Relaxed structures: Im-3m V(100) on P-3m1 CaMg2N2(0001)

6 cells of V(100) on 5 of CaMg2N2(0001), with [010] along [1-100]; the film is strained by +2.4% and −1.4% in the plane and −0.4% along its normal. The learned potential PET-MAD placed the film on the substrate, for up to three pairs of terminations. DFT then relaxed up to 6 Å on each side of the interface, with the rest of the substrate held and the rest of the film rigid, and the same atoms of each slab alone.

The interface (Ca15Mg30N30V48), relaxed in r2SCAN+rVV10:
123
Lattice="0 6.1023 0 -8.8079 -3.0511 0 0 0 43.2" pbc="T T F"
Mg -7.046 -2.032 7.296
Mg -5.285 1.019 7.296
Mg -1.761 1.019 7.296
Mg -3.523 4.07 7.296
Mg 0 4.07 7.296
N -5.284 -1.016 7.887
N -7.046 2.035 7.887
N -3.522 2.035 7.887
N 0.001 2.035 7.887
N -1.761 5.086 7.887
Ca -8.801 -3.047 9.489
Ca -7.04 0.004 9.489
Ca -3.517 0.004 9.489
Ca -5.278 3.055 9.489
Ca -1.755 3.055 9.489
N -7.045 -2.034 11.115
N -8.807 1.017 11.115
N -5.284 1.017 11.115
N -1.761 1.017 11.115
N -3.522 4.068 11.115
Mg -5.284 -1.017 11.66
Mg -7.046 2.034 11.66
Mg -3.522 2.034 11.66
Mg 0.001 2.034 11.66
Mg -1.761 5.085 11.66
Mg -7.046 -2.034 13.349
Mg -5.285 1.017 13.349
Mg -1.762 1.017 13.349
Mg -3.523 4.068 13.349
Mg 0 4.068 13.349
N -5.285 -1.017 13.908
N -7.046 2.034 13.908
N -3.523 2.034 13.908
N 0 2.034 13.908
N -1.762 5.085 13.908
Ca -7.046 0 15.524
Ca -3.523 0 15.524
Ca 0 0 15.524
Ca -5.285 3.051 15.524
Ca -1.762 3.051 15.524
N -7.046 -2.034 17.141
N -5.285 1.017 17.141
N -1.762 1.017 17.141
N -3.523 4.068 17.141
N 0 4.068 17.141
Mg -5.285 -1.017 17.699
Mg -7.046 2.034 17.699
Mg -3.523 2.034 17.699
Mg 0 2.034 17.699
Mg -1.762 5.085 17.699
Mg -7.041 -2.058 19.394
Mg -1.745 1.033 19.402
Mg -5.292 1.061 19.402
Mg -3.531 4.053 19.395
Mg -0.017 4.057 19.381
N -5.293 -1.016 19.945
N -3.512 2.045 19.944
N -8.788 -1.018 19.977
N -7.08 2.027 19.967
N -1.764 5.076 19.959
Ca -3.55 0.082 21.445
Ca -6.98 0.005 21.471
Ca -1.753 3.036 21.634
Ca -0.067 6.056 21.562
Ca -5.296 3.076 21.72
N -5.312 1 22.8
N -1.735 1 22.881
N -6.958 -2.113 23.538
N -0.188 4.031 23.48
N -3.617 3.979 23.583
Mg -8.789 -1.103 23.791
Mg -3.487 1.83 23.824
Mg -5.269 -0.728 23.929
Mg -7.042 1.864 23.854
Mg -1.97 5.294 23.863
V -6.828 -2.201 25.544
V -3.668 3.867 25.535
V -0.484 3.918 25.498
V -0.997 0.78 25.942
V -6.535 0.713 26.207
V -3.779 0.68 26.221
V -8.196 -0.764 27.019
V -8.132 2.329 27.036
V -2.263 2.351 27.104
V -2.208 5.271 27.111
V -5.204 -0.905 27.184
V -5.195 2.388 27.167
V -6.71 -2.298 28.605
V -0.817 0.765 28.63
V -3.713 3.794 28.596
V -0.789 3.817 28.583
V -3.731 0.743 28.739
V -6.689 0.757 28.698
V -8.157 -0.771 30.111
V -2.277 -0.781 30.129
V -8.16 2.289 30.116
V -5.217 2.29 30.14
V -2.275 2.289 30.123
V -5.219 -0.784 30.152
V -6.692 -2.292 31.586
V -6.692 0.759 31.586
V -3.756 0.759 31.586
V -0.82 0.759 31.586
V -3.756 3.811 31.586
V -0.82 3.81 31.586
V -8.16 -0.767 33.103
V -5.224 -0.767 33.103
V -2.288 -0.767 33.103
V -8.16 2.284 33.103
V -5.224 2.284 33.103
V -2.288 2.284 33.103
V -6.692 -2.296 34.599
V -6.692 0.756 34.599
V -3.756 0.756 34.599
V -0.82 0.756 34.599
V -3.756 3.807 34.599
V -0.82 3.807 34.599
V -8.162 -0.773 35.925
V -5.226 -0.773 35.925
V -2.29 -0.773 35.925
V -8.162 2.278 35.925
V -5.226 2.278 35.925
V -2.29 2.278 35.925

The strained slab of Im-3m V(100) alone (V48), relaxed in r2SCAN+rVV10:
48
Lattice="0 6.1023 0 -8.8079 -3.0511 0 0 0 24" pbc="T T F"
V -6.701 -2.268 6.963
V -6.701 0.783 6.963
V -3.765 0.783 6.963
V -0.829 0.783 6.963
V -3.765 3.835 6.963
V -0.829 3.835 6.963
V -8.168 -0.741 8.25
V -5.232 -0.741 8.25
V -2.296 -0.741 8.25
V -8.168 2.311 8.25
V -5.232 2.311 8.25
V -2.296 2.311 8.25
V -6.699 -2.265 9.741
V -6.699 0.786 9.741
V -3.763 0.786 9.741
V -0.827 0.786 9.741
V -3.763 3.837 9.741
V -0.827 3.837 9.741
V -8.166 -0.738 11.266
V -5.23 -0.738 11.266
V -2.294 -0.738 11.266
V -8.166 2.313 11.266
V -5.23 2.313 11.266
V -2.294 2.313 11.266
V -6.697 -2.263 12.718
V -6.697 0.788 12.718
V -3.761 0.788 12.718
V -0.826 0.788 12.718
V -3.761 3.839 12.718
V -0.826 3.839 12.718
V -8.166 -0.739 14.235
V -5.23 -0.739 14.235
V -2.294 -0.739 14.235
V -8.166 2.313 14.235
V -5.23 2.313 14.235
V -2.294 2.312 14.235
V -6.698 -2.267 15.731
V -6.698 0.784 15.731
V -3.762 0.784 15.731
V -0.826 0.784 15.731
V -3.762 3.835 15.731
V -0.826 3.835 15.731
V -8.168 -0.744 17.057
V -5.232 -0.745 17.057
V -2.296 -0.745 17.057
V -8.168 2.307 17.057
V -5.232 2.307 17.057
V -2.296 2.307 17.057
